RaInO6I (P312)

This crystal was derived from RaAlO6I (P312; itself a constructed crystal) by replacing Al by In.

Structure relaxed by r2SCAN in our DFT code. Also run on that structure: the hybrid HSE06 (our DFT code). Relaxed separately: PBEsol (our DFT code) and the machine-learned potential PET-MAD-S 1.6.

Computing times, on virtual CPUs of a shared AMD EPYC server
Method | k-points | One run
r2SCAN (our DFT code) | 6×6×4 | 47 s on 1 CPU
PBEsol (our DFT code) | 6×6×4 | 27 s on 1 CPU
r2SCAN+D4 (our DFT code) | 6×6×4 | 28 s on 1 CPU
MGGAC (VASP) | 6×6×4 | not given
HSE06 (our DFT code) | 3×3×2 | 60 s on 1 CPU
HSEsol (our DFT code) | 3×3×2 | 59 s on 1 CPU
HSE06+BSE (VASP) | 7×7×5 | not given
PET-MAD-S 1.6 | n/a | under 1 s on 1 CPU
One run is the wall time to compute the 9-atom cell from scratch, at fixed geometry with those k-points, plus any analysis of its bands, orbitals and charges, which differs between methods. The time of a method with +BSE in its name includes its semilocal bands and screening, but not the run whose gap it borrows.

Spin-orbit coupling is left out of the properties listed below, though the crystal holds I and Ra. The formation energy's elemental references include the I2 molecule.

The crystal is trigonal (P312). Its primitive cell in POSCAR format:
RaInO6I
1.0
5.4576 0 0
-2.7288 4.7264 0
0 0 5.8665
O In I Ra
6 1 1 1
Direct
0.3998 0.0377 0.6874
0.9623 0.3621 0.6874
0.6379 0.6002 0.6874
0.9623 0.6002 0.3126
0.6379 0.0377 0.3126
0.3998 0.3621 0.3126
0.3333 0.6667 0.5
0.6667 0.3333 0.5
0 0 0

Ra has 6 O at 2.78 Å; In has 6 O at 2.17 Å; I has 6 O at 1.89 Å.

Property | r2SCAN | HSE06 | PBEsol | PET-MAD-S 1.6
Band gap (eV) | 2.82 | 3.92 | 2.13 | n/a
Formation energy (eV/atom) | −1.521 | n/a | −1.446 | n/a
Volume per atom (Å³) | 16.81 | n/a | 16.65 | 16.65
Mean static permittivity | 9.4 | n/a | 10.1 | n/a
Bulk modulus (GPa) | n/a | n/a | 81 | 81
Harmonic-mean electron mass (m_e) | 0.457 | n/a | 0.451 | n/a

In r2SCAN the valence edge is mainly O p. Excitons were added by the Bethe-Salpeter equation (HSE06+BSE, in VASP), on r2SCAN bands moved rigidly to the gap of HSE06. In tests, such excitons' binding energies lay 10 to 90% above those of published calculations. The ions are held still. In a polar crystal their screening weakens the real binding, at times severalfold if it is well under 1 eV. The equation's k-mesh and limited bands can put its refractive index 5% off, or 10% near the absorption edge. HSE06's gap is often 1 to 3 eV too narrow in a wide-gap crystal, and about 1 eV in a thin film, which puts the excitons too low by as much, and an index up to 15% too high. In HSE06+BSE, the lowest direct exciton's binding energy is 1.21 eV and the mean refractive index at 589 nm is 1.88. The binding energy counts from the smallest direct gap, and that exciton is dark or weak.

At 0 K, r2SCAN finds no imaginary vibration at the zone centre.